Relaxed structures from a DFT study of these cases, among others:
- the reaction La(acac)* + F* + Sn(acac)2(g) → La(acac)2* + SnF(acac)(g) at a top La atom (originally bonded to 9 F) on LaF3(0001)
- the etch reaction LaF3(s) + 2 Hacac(g) → LaF(acac)2(g) + 2 HF(g) of bulk LaF3 (P-3c1)
- the reaction La* + 3 F* + 2 Sn(acac)2(g) → La vacancy + LaF(acac)2(g) + 2 SnF(acac)(g) at a top La atom (originally bonded to 9 F) on LaF3(0001)
- the reaction La* + 3 F* → La vacancy + LaF3(g) at a top La atom (originally bonded to 9 F) on LaF3(0001)
- the reaction La* + 3 F* + 2 Hacac(g) → La vacancy + LaF(acac)2(g) + 2 HF(g) at a top La atom (originally bonded to 9 F) on LaF3(0001)
- the reaction La(acac)2* + F* → La vacancy + LaF(acac)2(g) at a top La atom (originally bonded to 9 F) on LaF3(0001)
- the reaction La(acac)* + F* + Hacac(g) → La(acac)2* + HF(g) at a top La atom (originally bonded to 9 F) on LaF3(0001)
- a top La atom (originally bonded to 9 F) carrying 1 acac (the surface has 1 F fewer) on LaF3(0001)

They can include metastable forms and reference structures, such as a clean host or a free molecule. Learned potentials proposed many of the starting structures, and made any amorphous part.

A slab (C10F79H14La27O4), relaxed in r2SCAN+rVV10 with the first 24 atoms held:
134
Lattice="12.3864 0 0 6.1932 10.727 0 0 0 30" pbc="T T F"
F 9.851 0.834 6.003
F 6.738 0.966 6.004
F 1.99 1.778 6.003
F 3.66 4.408 6.004
F 12.938 4.535 6
F 8.18 5.353 6.004
F 9.845 7.982 6
F 6.738 8.114 6.003
F 14.376 8.937 6
F 10.323 3.577 6.57
F 16.513 7.152 6.57
F 10.322 10.725 6.57
F 0 0 7.025
F 6.193 3.575 7.03
F 12.386 7.151 7.018
La 8.314 2.275 7.205
La 4.007 2.389 7.205
La 12.455 2.486 7.204
La 14.505 5.848 7.205
La 10.198 5.968 7.205
La 6.259 6.062 7.205
La 8.312 9.424 7.204
La 16.392 9.543 7.204
La 12.455 9.638 7.205
F 8.256 0.009 7.988
F 2.071 3.572 8.001
F 8.25 7.144 8.001
F 2.26 0.892 8.439
F 5.835 1.176 8.441
F 10.474 1.529 8.434
F 8.466 4.45 8.416
F 12.037 4.757 8.394
F 4.29 5.087 8.391
F 14.629 8.05 8.388
F 5.827 8.318 8.436
F 10.501 8.643 8.406
F 8.144 2.125 9.64
F 12.662 2.461 9.605
F 3.977 2.609 9.631
F 14.378 5.696 9.58
F 6.46 5.953 9.611
F 10.127 6.142 9.603
F 8.181 9.235 9.6
F 12.688 9.629 9.617
F 16.267 9.771 9.599
F 16.515 7.185 10.431
F 10.306 10.701 10.447
F 10.348 3.559 10.549
F 12.397 7.177 10.548
F 6.183 10.706 10.537
F 6.169 3.558 10.808
La 4.096 4.808 10.789
La 8.283 4.756 10.838
La 12.419 4.764 10.794
La 10.285 8.328 10.83
La 14.47 8.386 10.793
La 6.19 1.131 10.889
La 2.07 1.204 10.866
La 10.289 1.178 10.86
La 6.231 8.311 10.851
F 2.079 3.554 11.209
F 8.247 7.137 11.239
F 8.254 0.015 11.341
F 14.479 6.222 12.02
F 4.258 1.981 12.14
F 12.223 2.134 12.081
F 8.341 2.597 12.124
F 10.598 5.846 12.062
F 5.875 5.994 12.077
F 16.758 9.389 12.051
F 12.082 9.491 12.097
F 8.24 9.821 12.082
F 3.691 4.392 13.135
F 12.852 4.46 13.136
F 8.213 5.318 13.159
F 9.921 8.158 13.205
F 14.459 8.777 13.161
F 10.2 0.956 13.363
F 6.431 8.353 13.394
F 6.504 1.04 13.494
F 2.006 1.356 13.518
F 10.295 3.655 13.707
F 16.435 7.019 13.733
F 6.227 3.669 13.852
F 12.441 7.033 13.919
F 10.463 10.697 14.245
La 14.464 5.799 14.397
La 16.496 9.34 14.436
La 4.218 2.425 14.487
La 8.33 2.39 14.527
La 12.241 2.472 14.452
La 6.192 6.022 14.458
La 10.228 6.011 14.461
La 12.51 9.385 14.534
La 8.382 9.598 14.579
F 12.359 0.002 14.828
F 2.022 3.487 15.117
F 8.176 7.209 15.082
F 14.601 10.686 15.133
F 12.037 4.791 15.543
F 14.505 7.908 15.549
F 8.423 4.547 15.58
F 4.33 4.868 15.551
F 10.685 8.14 15.6
F 10.368 2.041 15.805
F 5.33 7.889 15.806
O 6.229 2.348 16.136
O 2.826 1.05 16.193
O 12.141 10.385 16.647
O 7.854 9.329 16.879
C 2.3 1.416 17.299
H 3.397 3.294 17.279
C 6.105 2.433 17.419
H 5.566 4.478 17.619
H 7.295 4.171 17.687
C 5.607 0.032 17.795
H 14.117 3.409 17.836
C 7.34 10.001 17.817
C 2.627 2.783 17.853
C 1.414 0.634 18.048
C 6.323 3.793 18.015
C 5.745 1.368 18.236
H 5.689 8.721 18.15
H 10.319 9.332 18.25
C 6.431 9.253 18.749
C 11.23 9.72 18.715
H 11.925 8.881 18.79
H 0.982 1.089 18.929
H 2.952 2.7 18.89
H 6.273 3.788 19.102
H 5.561 1.576 19.281
H 7.015 8.491 19.272
H 5.945 9.898 19.478
H 11.002 10.108 19.706

A slab (C10F79H14La27O4), relaxed in r2SCAN+rVV10 with the first 24 atoms held:
134
Lattice="12.3864 0 0 6.1932 10.727 0 0 0 30" pbc="T T F"
F 9.851 0.834 6.003
F 6.738 0.966 6.004
F 1.99 1.778 6.003
F 3.66 4.408 6.004
F 12.938 4.535 6
F 8.18 5.353 6.004
F 9.845 7.982 6
F 6.738 8.114 6.003
F 14.376 8.937 6
F 10.323 3.577 6.57
F 16.513 7.152 6.57
F 10.322 10.725 6.57
F 0 0 7.025
F 6.193 3.575 7.03
F 12.386 7.151 7.018
La 8.314 2.275 7.205
La 4.007 2.389 7.205
La 12.455 2.486 7.204
La 14.505 5.848 7.205
La 10.198 5.968 7.205
La 6.259 6.062 7.205
La 8.312 9.424 7.204
La 16.392 9.543 7.204
La 12.455 9.638 7.205
F 2.068 3.575 8.011
F 8.254 7.15 8.017
F 14.452 10.726 8.015
F 2.273 0.908 8.427
F 5.835 1.154 8.432
F 10.469 1.525 8.415
F 8.481 4.474 8.416
F 12.028 4.725 8.406
F 4.27 5.099 8.41
F 14.658 8.057 8.41
F 5.836 8.301 8.398
F 10.469 8.665 8.395
F 8.101 2.142 9.614
F 12.676 2.379 9.607
F 3.995 2.651 9.625
F 14.292 5.717 9.598
F 6.473 5.931 9.594
F 10.205 6.207 9.602
F 8.104 9.293 9.605
F 12.662 9.51 9.621
F 16.397 9.792 9.594
F 4.128 0.016 10.322
F 16.509 7.155 10.348
F 10.324 3.564 10.394
La 10.293 1.211 10.835
La 12.379 4.726 10.835
La 4.096 4.8 10.829
La 8.303 4.784 10.839
La 6.181 8.296 10.798
La 10.304 8.388 10.82
La 14.489 8.364 10.836
La 6.172 1.142 10.893
La 2.122 1.232 10.869
F 12.394 7.157 10.931
F 6.215 10.72 10.925
F 6.185 3.574 10.955
F 2.075 3.585 11.311
F 8.253 7.165 11.262
F 14.449 10.724 11.305
F 5.92 6.026 12.027
F 14.645 6.169 12.035
F 16.604 9.292 12.026
F 4.202 2.038 12.109
F 12.16 2.412 12.052
F 8.424 2.573 12.067
F 10.415 5.689 12.052
F 12.031 9.641 12.093
F 8.54 9.812 12.064
F 12.702 4.778 13.239
F 8.073 5.032 13.246
F 10.119 8.043 13.213
F 6.503 8.417 13.218
F 10.261 0.934 13.266
F 4.009 4.472 13.269
F 14.257 8.583 13.255
F 6.481 1.226 13.381
F 1.917 1.384 13.421
F 10.31 3.591 13.636
F 4.143 7.165 13.584
F 4.191 0.049 14.017
La 12.272 2.494 14.447
La 14.575 6.003 14.424
La 6.096 6.055 14.42
La 16.516 9.419 14.422
La 8.377 9.498 14.422
La 8.378 2.406 14.46
La 10.271 5.875 14.462
La 4.109 2.357 14.612
F 12.395 7.107 14.625
La 12.363 9.563 14.607
F 6.209 3.628 14.701
F 0.007 0.009 14.805
F 14.402 3.599 14.99
F 8.192 7.117 15.006
F 14.551 10.712 14.973
F 10.25 8.694 15.639
F 10.361 1.843 15.708
F 8.768 4.437 15.677
F 11.816 4.525 15.671
F 4.177 5.469 15.654
F 15.05 7.978 15.651
F 5.683 8.104 15.658
O 2.568 0.694 16.028
O 6.085 1.069 16.064
O 3.89 2.941 16.926
O 12.703 9.069 16.899
H 6.864 9.851 17.046
C 6.607 1.276 17.227
C 2.209 0.617 17.261
H 7.802 3.07 17.286
H 6.06 3.36 17.257
H 8.452 9.244 17.551
C 6.834 2.706 17.651
C 7.734 10.063 17.675
C 13.202 9.625 17.908
C 3.226 2.753 17.975
C 7.059 0.292 18.104
C 2.415 1.622 18.198
H 14.625 8.18 18.49
H 3.189 4.773 18.616
H 6.874 2.787 18.737
H 7.411 10.077 18.713
C 13.788 8.713 18.95
H 7.502 0.641 19.026
C 3.368 3.79 19.055
H 1.982 1.491 19.18
H 13.045 7.963 19.226
H 4.4 3.791 19.414
H 14.132 9.24 19.837
H 2.695 3.625 19.893

A slab (C10F79H14La27O4), relaxed in r2SCAN+rVV10 with the first 24 atoms held:
134
Lattice="12.3864 0 0 6.1932 10.727 0 0 0 30" pbc="T T F"
F 9.851 0.834 6.003
F 6.738 0.966 6.004
F 1.99 1.778 6.003
F 3.66 4.408 6.004
F 12.938 4.535 6
F 8.18 5.353 6.004
F 9.845 7.982 6
F 6.738 8.114 6.003
F 14.376 8.937 6
F 10.323 3.577 6.57
F 16.513 7.152 6.57
F 10.322 10.725 6.57
F 0 0 7.025
F 6.193 3.575 7.03
F 12.386 7.151 7.018
La 8.314 2.275 7.205
La 4.007 2.389 7.205
La 12.455 2.486 7.204
La 14.505 5.848 7.205
La 10.198 5.968 7.205
La 6.259 6.062 7.205
La 8.312 9.424 7.204
La 16.392 9.543 7.204
La 12.455 9.638 7.205
F 2.068 3.575 8.01
F 8.254 7.151 8.016
F 14.452 10.726 8.015
F 2.272 0.907 8.427
F 5.835 1.155 8.432
F 10.469 1.524 8.415
F 8.479 4.474 8.416
F 12.028 4.726 8.406
F 4.272 5.098 8.41
F 14.657 8.057 8.41
F 5.837 8.303 8.398
F 10.47 8.665 8.395
F 8.104 2.14 9.615
F 12.675 2.381 9.607
F 3.991 2.649 9.624
F 14.295 5.715 9.597
F 6.474 5.935 9.594
F 10.202 6.206 9.601
F 8.106 9.292 9.605
F 12.663 9.514 9.62
F 16.394 9.79 9.594
F 4.127 0.017 10.325
F 16.509 7.156 10.35
F 10.323 3.564 10.395
La 10.292 1.211 10.835
La 12.379 4.726 10.836
La 4.094 4.8 10.83
La 8.303 4.785 10.84
La 6.182 8.295 10.797
La 10.303 8.388 10.821
La 14.489 8.365 10.835
La 6.173 1.141 10.893
La 2.121 1.232 10.867
F 6.185 3.574 10.948
F 12.394 7.157 10.922
F 6.214 10.72 10.918
F 2.074 3.584 11.31
F 8.253 7.165 11.26
F 14.449 10.725 11.307
F 5.919 6.022 12.028
F 14.642 6.172 12.035
F 16.609 9.294 12.026
F 4.205 2.042 12.108
F 12.157 2.408 12.054
F 8.42 2.578 12.069
F 10.42 5.69 12.052
F 12.03 9.637 12.094
F 8.536 9.814 12.065
F 12.709 4.77 13.239
F 8.079 5.046 13.246
F 10.107 8.041 13.211
F 6.507 8.409 13.219
F 10.252 0.935 13.267
F 4.003 4.473 13.269
F 14.261 8.592 13.253
F 6.481 1.223 13.379
F 1.919 1.391 13.418
F 10.309 3.592 13.639
F 4.141 7.165 13.585
F 4.192 0.047 14.017
La 12.276 2.497 14.449
La 14.573 6 14.426
La 6.096 6.06 14.42
La 16.512 9.42 14.421
La 8.378 9.498 14.424
La 8.378 2.405 14.461
La 10.264 5.878 14.464
La 4.114 2.357 14.606
F 12.393 7.108 14.613
La 12.367 9.563 14.609
F 6.21 3.631 14.691
F 0.006 0.012 14.795
F 14.405 3.598 15
F 8.19 7.121 15.02
F 14.553 10.712 14.982
F 15.038 7.978 15.647
F 10.251 8.694 15.635
F 10.363 1.844 15.709
F 8.764 4.438 15.678
F 11.814 4.532 15.669
F 4.178 5.471 15.657
F 5.678 8.11 15.66
O 2.566 0.701 16.023
O 6.101 1.071 16.059
O 3.917 2.933 16.923
O 12.688 9.065 16.905
H 6.83 9.887 17.033
C 2.177 0.651 17.249
C 6.593 1.273 17.236
H 6.118 3.376 17.219
H 7.848 3.022 17.318
C 6.852 2.701 17.65
H 8.404 9.284 17.579
C 7.688 10.109 17.674
C 13.131 9.62 17.94
C 3.223 2.776 17.957
C 6.988 0.287 18.137
C 2.371 1.673 18.171
H 3.259 4.802 18.58
H 14.502 8.159 18.605
H 6.853 2.797 18.735
H 7.347 10.143 18.707
C 3.375 3.816 19.033
C 13.65 8.706 19.015
H 7.396 0.634 19.076
H 1.915 1.565 19.145
H 12.883 7.967 19.255
H 4.392 3.771 19.43
H 2.666 3.69 19.848
H 13.953 9.232 19.918

A slab (C10F79H14La27O4), relaxed in r2SCAN+rVV10 with the first 24 atoms held:
134
Lattice="12.3864 0 0 6.1932 10.727 0 0 0 30" pbc="T T F"
F 9.851 0.834 6.003
F 6.738 0.966 6.004
F 1.99 1.778 6.003
F 3.66 4.408 6.004
F 12.938 4.535 6
F 8.18 5.353 6.004
F 9.845 7.982 6
F 6.738 8.114 6.003
F 14.376 8.937 6
F 10.323 3.577 6.57
F 16.513 7.152 6.57
F 10.322 10.725 6.57
F 0 0 7.025
F 6.193 3.575 7.03
F 12.386 7.151 7.018
La 8.314 2.275 7.205
La 4.007 2.389 7.205
La 12.455 2.486 7.204
La 14.505 5.848 7.205
La 10.198 5.968 7.205
La 6.259 6.062 7.205
La 8.312 9.424 7.204
La 16.392 9.543 7.204
La 12.455 9.638 7.205
F 2.068 3.575 8.01
F 8.254 7.15 8.016
F 14.452 10.726 8.015
F 2.272 0.907 8.428
F 5.835 1.155 8.431
F 10.47 1.525 8.416
F 8.48 4.474 8.415
F 12.028 4.727 8.406
F 4.271 5.098 8.41
F 14.657 8.056 8.41
F 5.836 8.302 8.398
F 10.471 8.663 8.394
F 8.103 2.142 9.615
F 12.677 2.383 9.607
F 3.993 2.649 9.625
F 14.296 5.714 9.597
F 6.472 5.933 9.594
F 10.2 6.204 9.602
F 8.106 9.29 9.605
F 12.663 9.516 9.62
F 16.393 9.791 9.593
F 4.127 0.015 10.324
F 16.509 7.156 10.35
F 10.325 3.564 10.397
La 10.292 1.211 10.837
La 12.381 4.725 10.835
La 4.095 4.801 10.829
La 8.303 4.784 10.839
La 6.182 8.296 10.798
La 10.302 8.386 10.82
La 14.489 8.366 10.835
La 6.172 1.14 10.893
La 2.122 1.233 10.869
F 6.185 3.573 10.95
F 12.394 7.157 10.916
F 6.214 10.72 10.914
F 2.076 3.584 11.311
F 8.251 7.164 11.26
F 14.449 10.725 11.306
F 5.917 6.023 12.029
F 14.64 6.173 12.035
F 16.61 9.295 12.026
F 4.206 2.037 12.11
F 12.16 2.405 12.053
F 8.422 2.577 12.068
F 10.423 5.692 12.053
F 12.03 9.633 12.094
F 8.534 9.815 12.063
F 12.712 4.765 13.237
F 8.078 5.045 13.244
F 10.1 8.041 13.208
F 6.504 8.412 13.219
F 10.255 0.937 13.268
F 3.997 4.47 13.268
F 14.265 8.597 13.253
F 6.488 1.216 13.38
F 1.921 1.388 13.425
F 10.31 3.595 13.639
F 4.14 7.163 13.585
F 4.194 0.046 14.018
La 12.272 2.497 14.447
La 14.573 5.997 14.425
La 6.095 6.056 14.421
La 16.515 9.418 14.422
La 8.379 9.496 14.422
La 8.378 2.405 14.462
La 10.265 5.881 14.463
La 4.109 2.356 14.612
F 12.395 7.109 14.602
La 12.372 9.565 14.607
F 6.208 3.627 14.686
F 0.007 0.01 14.802
F 14.401 3.596 15.003
F 8.186 7.12 15.018
F 14.558 10.712 14.984
F 15.04 7.974 15.647
F 10.257 8.681 15.632
F 10.363 1.851 15.71
F 8.762 4.44 15.675
F 11.818 4.537 15.668
F 4.177 5.463 15.653
F 5.676 8.103 15.661
O 2.577 0.687 16.031
O 6.096 1.072 16.06
O 3.904 2.932 16.927
O 12.696 9.072 16.902
H 6.872 9.845 17.051
C 6.602 1.279 17.23
H 6.093 3.372 17.228
C 2.219 0.611 17.265
H 7.83 3.049 17.305
C 6.844 2.708 17.647
H 8.459 9.237 17.558
C 7.743 10.059 17.68
C 13.164 9.627 17.927
C 3.239 2.748 17.976
C 7.022 0.294 18.121
C 2.426 1.618 18.2
H 3.189 4.77 18.603
H 14.568 8.185 18.565
H 6.857 2.8 18.733
H 7.42 10.075 18.718
C 3.376 3.791 19.049
C 13.709 8.713 18.989
H 7.446 0.643 19.054
H 1.995 1.487 19.183
H 12.958 7.959 19.231
H 4.408 3.802 19.407
H 2.705 3.628 19.89
H 14.013 9.238 19.893

A molecule (C10FH14LaO4), relaxed in r2SCAN+rVV10:
30
C10FH14LaO4
La -0.286 -1.506 -0.502
F -0.661 -3.486 -1.157
O -1.114 0.14 -2.028
C -2.048 1.002 -2.057
C -2.127 1.848 -3.295
C -2.982 1.196 -1.03
C -3.031 0.453 0.159
C -4.107 0.743 1.166
O -2.219 -0.476 0.461
H -1.177 2.368 -3.432
H -2.937 2.573 -3.261
H -2.257 1.197 -4.161
H -3.731 1.962 -1.172
H -4.758 1.561 0.866
H -3.643 0.977 2.126
H -4.702 -0.16 1.316
O 1.973 -0.821 -0.893
C 3.009 -0.576 -0.199
C 4.226 -0.136 -0.962
C 3.078 -0.697 1.196
C 2.023 -1.122 2.015
C 2.239 -1.236 3.497
O 0.865 -1.434 1.594
H 3.98 0.758 -1.539
H 4.493 -0.912 -1.682
H 5.078 0.069 -0.318
H 4.018 -0.461 1.673
H 3.242 -0.945 3.802
H 2.049 -2.266 3.805
H 1.506 -0.613 4.012
